Relaxed structures: Fm-3m Ag(111) on Fd-3m HfW2(110)

11 cells of Ag(111) on 2 of HfW2(110), with [2-31] along [001]; the film is strained by +4.2% and −2.3% in the plane and −0.5% along its normal. The learned potential PET-MAD placed the film on the substrate, for up to three pairs of terminations. DFT then relaxed up to 6 Å on each side of the interface, with the rest of the substrate held and the rest of the film rigid, and the same atoms of each slab alone.

The interface (Ag55Hf20W40), relaxed in r2SCAN+rVV10:
115
Lattice="0 7.5581 0 -10.6888 0 0 0 0 38.4" pbc="T T F"
W -8.017 2.887 7.268
W -2.672 2.887 7.268
W -9.366 0.93 8.341
W -6.66 0.934 8.345
W -4.022 0.93 8.341
W -1.316 0.934 8.345
Hf -10.688 3.698 8.445
Hf -5.343 3.698 8.445
Hf -8.015 5.603 8.454
Hf -2.671 5.603 8.454
W -10.684 6.622 9.558
W -5.34 6.622 9.558
W -8.016 2.845 9.731
W -2.671 2.845 9.731
Hf -8.016 0.001 10.974
Hf -2.672 0.001 10.974
Hf -5.344 1.856 10.998
Hf 0.001 1.856 10.998
W -9.365 4.751 11.018
W -6.667 4.752 11.019
W -4.021 4.751 11.018
W -1.323 4.752 11.019
W -8.016 2.84 12.364
W -2.672 2.84 12.364
W -5.344 6.621 12.354
W 0 6.621 12.354
W -9.353 0.945 13.685
W -6.68 0.945 13.685
W -4.008 0.945 13.685
W -1.336 0.945 13.685
Hf -5.344 3.779 13.685
Hf 0 3.779 13.685
Hf -8.017 5.669 13.685
Hf -2.672 5.669 13.685
W -8.016 2.836 15.004
W -2.672 2.837 15.034
W -5.34 6.618 15.022
W -0.004 6.617 15.022
Hf -2.67 0.001 16.389
Hf -5.33 1.878 16.37
Hf -0.013 1.873 16.372
W -9.36 4.733 16.352
W -6.672 4.735 16.353
W -4.006 4.734 16.389
W -1.337 4.73 16.389
Hf -8.015 7.549 16.374
W -8.017 2.829 17.62
W -2.669 2.848 17.723
W -10.687 6.64 17.734
W -5.345 6.647 17.74
Hf -5.329 3.736 19.003
Hf -0.003 3.715 19
Hf -8.012 5.593 18.972
Hf -2.67 5.613 19.04
W -9.349 0.898 19.061
W -6.684 0.92 19.055
W -4.006 0.917 19.052
W -1.319 0.913 19.072
W -7.997 2.884 20.083
W -2.674 2.718 20.336
Ag -0.043 6.491 20.554
Ag -5.378 6.572 20.572
Ag -8.115 7.155 21.429
Ag -2.656 0.028 21.536
Ag -5.215 1.848 21.474
Ag -10.667 1.744 21.556
Ag -9.301 4.529 21.837
Ag -1.252 4.472 21.844
Ag -3.894 4.754 21.81
Ag -6.613 4.576 21.887
Ag -7.823 2.015 22.495
Ag -3.144 2.485 23.439
Ag -4.25 7.25 23.87
Ag -7.113 6.69 24.043
Ag -1.407 0.406 24.06
Ag -0.336 3.127 24.125
Ag -10.194 5.88 24.079
Ag -9.328 0.922 24.247
Ag -5.165 4.54 24.245
Ag -2.343 5.227 24.222
Ag -5.911 1.837 24.258
Ag -8.1 3.961 24.299
Ag -10.382 0.028 26.491
Ag -7.467 0.715 26.491
Ag -4.552 1.402 26.491
Ag -1.637 2.089 26.491
Ag -9.41 2.776 26.491
Ag -6.495 3.463 26.491
Ag -3.58 4.15 26.491
Ag -0.665 4.838 26.491
Ag -8.438 5.525 26.491
Ag -5.523 6.212 26.491
Ag -2.608 6.899 26.491
Ag -5.828 0.34 28.808
Ag -2.913 1.027 28.808
Ag -10.686 1.714 28.808
Ag -7.771 2.401 28.808
Ag -4.856 3.088 28.808
Ag -1.941 3.776 28.808
Ag -9.715 4.463 28.808
Ag -6.8 5.15 28.808
Ag -3.885 5.837 28.808
Ag -0.969 6.524 28.808
Ag -8.743 7.211 28.808
Ag -1.272 0.641 31.146
Ag -9.045 1.328 31.146
Ag -6.13 2.016 31.146
Ag -3.215 2.703 31.146
Ag -0.3 3.39 31.146
Ag -8.074 4.077 31.146
Ag -5.159 4.764 31.146
Ag -2.243 5.451 31.146
Ag -10.017 6.138 31.146
Ag -7.102 6.825 31.146
Ag -4.187 7.512 31.146

The strained slab of Fm-3m Ag(111) alone (Ag55), relaxed in r2SCAN+rVV10:
55
Lattice="0 7.5581 0 -10.6888 0 0 0 0 22.4" pbc="T T F"
Ag -5.87 0.127 6.54
Ag -2.954 0.814 6.541
Ag -0.042 1.499 6.54
Ag -7.813 2.187 6.541
Ag -4.897 2.876 6.543
Ag -1.981 3.566 6.538
Ag -9.756 4.249 6.541
Ag -6.841 4.937 6.543
Ag -3.925 5.627 6.544
Ag -1.01 6.311 6.539
Ag -8.782 6.998 6.54
Ag -1.312 0.424 8.882
Ag -9.087 1.112 8.881
Ag -6.169 1.801 8.881
Ag -3.253 2.49 8.88
Ag -0.341 3.174 8.88
Ag -8.114 3.86 8.881
Ag -5.199 4.548 8.882
Ag -2.28 5.238 8.879
Ag -10.055 5.922 8.88
Ag -7.141 6.61 8.88
Ag -4.226 7.3 8.883
Ag -10.358 0.043 11.206
Ag -7.443 0.73 11.206
Ag -4.528 1.417 11.206
Ag -1.612 2.104 11.206
Ag -9.386 2.792 11.206
Ag -6.471 3.479 11.206
Ag -3.556 4.166 11.206
Ag -0.641 4.853 11.206
Ag -8.414 5.54 11.206
Ag -5.499 6.227 11.206
Ag -2.584 6.914 11.206
Ag -5.804 0.355 13.524
Ag -2.889 1.043 13.524
Ag -10.662 1.73 13.524
Ag -7.747 2.417 13.524
Ag -4.832 3.104 13.524
Ag -1.917 3.791 13.524
Ag -9.691 4.478 13.524
Ag -6.776 5.165 13.524
Ag -3.86 5.852 13.524
Ag -0.945 6.539 13.524
Ag -8.719 7.226 13.524
Ag -1.248 0.657 15.861
Ag -9.021 1.344 15.861
Ag -6.106 2.031 15.861
Ag -3.191 2.718 15.861
Ag -0.276 3.405 15.861
Ag -8.05 4.092 15.861
Ag -5.134 4.779 15.861
Ag -2.219 5.466 15.861
Ag -9.993 6.154 15.861
Ag -7.078 6.841 15.861
Ag -4.163 7.528 15.861

The interface (Ag55Hf20W40), relaxed in r2SCAN+rVV10:
115
Lattice="0 7.5581 0 -10.6888 0 0 0 0 38.4" pbc="T T F"
W -8.008 2.999 7.478
W -2.664 2.999 7.478
W -10.687 6.454 7.474
W -5.342 6.454 7.474
W -9.348 0.943 8.532
W -6.678 0.941 8.536
W -4.004 0.943 8.532
W -1.334 0.941 8.536
Hf -10.686 3.764 8.681
Hf -5.342 3.764 8.681
Hf -8.014 5.682 8.678
Hf -2.669 5.682 8.678
W -8.014 2.846 9.942
W -2.67 2.846 9.942
W -10.687 6.604 9.943
W -5.342 6.604 9.943
Hf -8.016 0.003 11.256
Hf -2.672 0.003 11.256
Hf -5.344 1.887 11.257
Hf 0 1.887 11.257
W -9.353 4.724 11.318
W -6.68 4.724 11.319
W -4.008 4.724 11.318
W -1.335 4.724 11.319
W -8.017 2.834 12.634
W -2.672 2.834 12.634
W -5.344 6.613 12.634
W 0 6.613 12.634
W -9.353 0.945 13.97
W -6.68 0.945 13.97
W -4.008 0.945 13.97
W -1.336 0.945 13.97
Hf -5.344 3.779 13.97
Hf 0 3.779 13.97
Hf -8.017 5.669 13.97
Hf -2.672 5.669 13.97
W -8.015 2.831 15.314
W -2.674 2.836 15.303
W -5.345 6.616 15.314
W 0.001 6.614 15.3
Hf -8.016 0.008 16.646
Hf -2.672 0.025 16.644
Hf -10.687 1.869 16.643
Hf -5.346 1.879 16.648
W -1.335 4.726 16.642
W -9.35 4.716 16.661
W -6.681 4.723 16.669
W -4.01 4.733 16.664
W -8.016 2.805 18.042
W -2.672 2.831 18.011
W -5.339 6.641 18.042
W -0.001 6.624 18.006
W -6.682 0.931 19.244
W -1.338 0.957 19.242
Hf -0.009 3.738 19.166
Hf -5.334 3.772 19.18
Hf -8.041 5.674 19.183
Hf -2.648 5.723 19.166
W -9.351 0.918 19.267
W -4.017 0.979 19.279
Ag -2.277 3.182 20.921
Ag -0.351 6.328 20.911
Ag -7.736 2.248 21.434
Ag -5.588 7.34 21.515
Ag -2.683 0.282 21.649
Ag -10.651 1.628 21.645
Ag -6.67 4.785 21.647
Ag -8.42 7.119 21.641
Ag -4.873 2.443 21.66
Ag -9.481 4.289 21.674
Ag -3.899 5.217 21.654
Ag -2.036 5.158 23.729
Ag -3.016 2.354 23.81
Ag -1.103 0.302 23.922
Ag -8.943 1.041 23.931
Ag -6.076 1.577 23.942
Ag -0.189 3.12 23.938
Ag -9.868 5.866 23.895
Ag -7.947 3.716 23.964
Ag -5.046 4.305 23.983
Ag -6.964 6.443 23.96
Ag -4.068 7.121 23.951
Ag -7.285 0.602 26.246
Ag -4.37 1.29 26.246
Ag -1.455 1.977 26.246
Ag -9.228 2.664 26.246
Ag -6.313 3.351 26.246
Ag -3.398 4.038 26.246
Ag -0.483 4.725 26.246
Ag -8.257 5.412 26.246
Ag -5.342 6.099 26.246
Ag -2.426 6.786 26.246
Ag -10.2 7.473 26.246
Ag -5.646 0.228 28.564
Ag -2.731 0.915 28.564
Ag -10.505 1.602 28.564
Ag -7.59 2.289 28.564
Ag -4.674 2.976 28.564
Ag -1.759 3.663 28.564
Ag -9.533 4.35 28.564
Ag -6.618 5.037 28.564
Ag -3.703 5.724 28.564
Ag -0.787 6.411 28.564
Ag -8.561 7.098 28.564
Ag -1.09 0.529 30.901
Ag -8.864 1.216 30.901
Ag -5.948 1.903 30.901
Ag -3.033 2.59 30.901
Ag -0.118 3.277 30.901
Ag -7.892 3.964 30.901
Ag -4.977 4.651 30.901
Ag -2.062 5.338 30.901
Ag -9.835 6.026 30.901
Ag -6.92 6.713 30.901
Ag -4.005 7.4 30.901

The interface (Ag55Hf20W40), relaxed in r2SCAN+rVV10:
115
Lattice="0 7.5581 0 -10.6888 0 0 0 0 38.4" pbc="T T F"
W -9.349 4.725 7.614
W -6.677 4.725 7.616
W -4.004 4.725 7.614
W -1.333 4.725 7.616
Hf -5.343 1.947 7.693
Hf 0.001 1.947 7.693
Hf -8.018 7.497 7.693
Hf -2.674 7.497 7.693
W -8.012 2.828 8.772
W -2.668 2.828 8.772
W -5.343 6.617 8.771
W 0.001 6.617 8.771
W -9.353 0.944 10.165
W -6.68 0.945 10.165
W -4.009 0.944 10.165
W -1.336 0.945 10.165
Hf -10.687 3.809 10.17
Hf -5.343 3.809 10.17
Hf -8.017 5.635 10.169
Hf -2.673 5.635 10.169
W -8.016 2.828 11.532
W -2.672 2.828 11.532
W -5.344 6.619 11.531
W 0 6.619 11.531
Hf -8.017 0 12.851
Hf -2.672 0 12.851
Hf -5.344 1.89 12.851
Hf 0 1.89 12.851
W -9.353 4.724 12.851
W -6.68 4.724 12.851
W -4.008 4.724 12.851
W -1.336 4.724 12.851
W -8.017 2.834 14.187
W -2.672 2.834 14.187
W -5.344 6.613 14.187
W 0 6.613 14.187
W -9.356 0.947 15.487
W -6.677 0.948 15.485
W -4.004 0.949 15.514
W -1.34 0.949 15.511
Hf -5.336 3.785 15.543
Hf -0.009 3.784 15.543
Hf -8.017 5.66 15.534
Hf -2.672 5.655 15.548
W -8.017 2.841 16.862
W -2.672 2.829 16.924
W -5.34 6.608 16.867
W -0.002 6.604 16.866
Hf -8.015 0.029 18.079
Hf -5.339 1.872 18.13
Hf -0.005 1.867 18.125
Hf -2.668 0.011 18.181
W -9.347 4.717 18.269
W -6.68 4.721 18.257
W -4.005 4.724 18.278
W -1.333 4.721 18.274
W -8.005 2.663 19.351
W -5.349 6.756 19.366
W -0.001 6.758 19.362
W -2.65 2.783 19.541
Ag -7.976 6.059 20.515
Ag -0.041 3.437 20.594
Ag -5.322 3.494 20.601
Ag -2.668 5.681 20.731
Ag -4.03 0.922 21.13
Ag -1.372 0.81 21.194
Ag -9.368 0.972 21.252
Ag -6.692 1.007 21.275
Ag -8.109 3.688 21.813
Ag -10.417 5.824 21.824
Ag -5.508 5.869 21.86
Ag -2.234 3.293 22.512
Ag -5.011 2.689 23.463
Ag -0.182 1.303 23.741
Ag -3.039 0.687 23.754
Ag -7.941 1.93 23.842
Ag -9.984 3.993 23.839
Ag -3.868 5.27 23.845
Ag -8.772 6.8 23.756
Ag -5.893 0.009 23.879
Ag -6.871 4.74 23.939
Ag -1.255 6.112 23.898
Ag -1.412 0.24 26.129
Ag -9.186 0.927 26.129
Ag -6.271 1.614 26.129
Ag -3.356 2.301 26.129
Ag -0.44 2.989 26.129
Ag -8.214 3.676 26.129
Ag -5.299 4.363 26.129
Ag -2.384 5.05 26.129
Ag -10.158 5.737 26.129
Ag -7.242 6.424 26.129
Ag -4.327 7.111 26.129
Ag -7.547 0.552 28.446
Ag -4.632 1.24 28.446
Ag -1.717 1.927 28.446
Ag -9.49 2.614 28.446
Ag -6.575 3.301 28.446
Ag -3.66 3.988 28.446
Ag -0.745 4.675 28.446
Ag -8.518 5.362 28.446
Ag -5.603 6.049 28.446
Ag -2.688 6.736 28.446
Ag -10.462 7.423 28.446
Ag -5.906 0.167 30.784
Ag -2.991 0.854 30.784
Ag -0.075 1.541 30.784
Ag -7.849 2.228 30.784
Ag -4.934 2.915 30.784
Ag -2.019 3.602 30.784
Ag -9.793 4.289 30.784
Ag -6.878 4.976 30.784
Ag -3.962 5.663 30.784
Ag -1.047 6.351 30.784
Ag -8.821 7.038 30.784
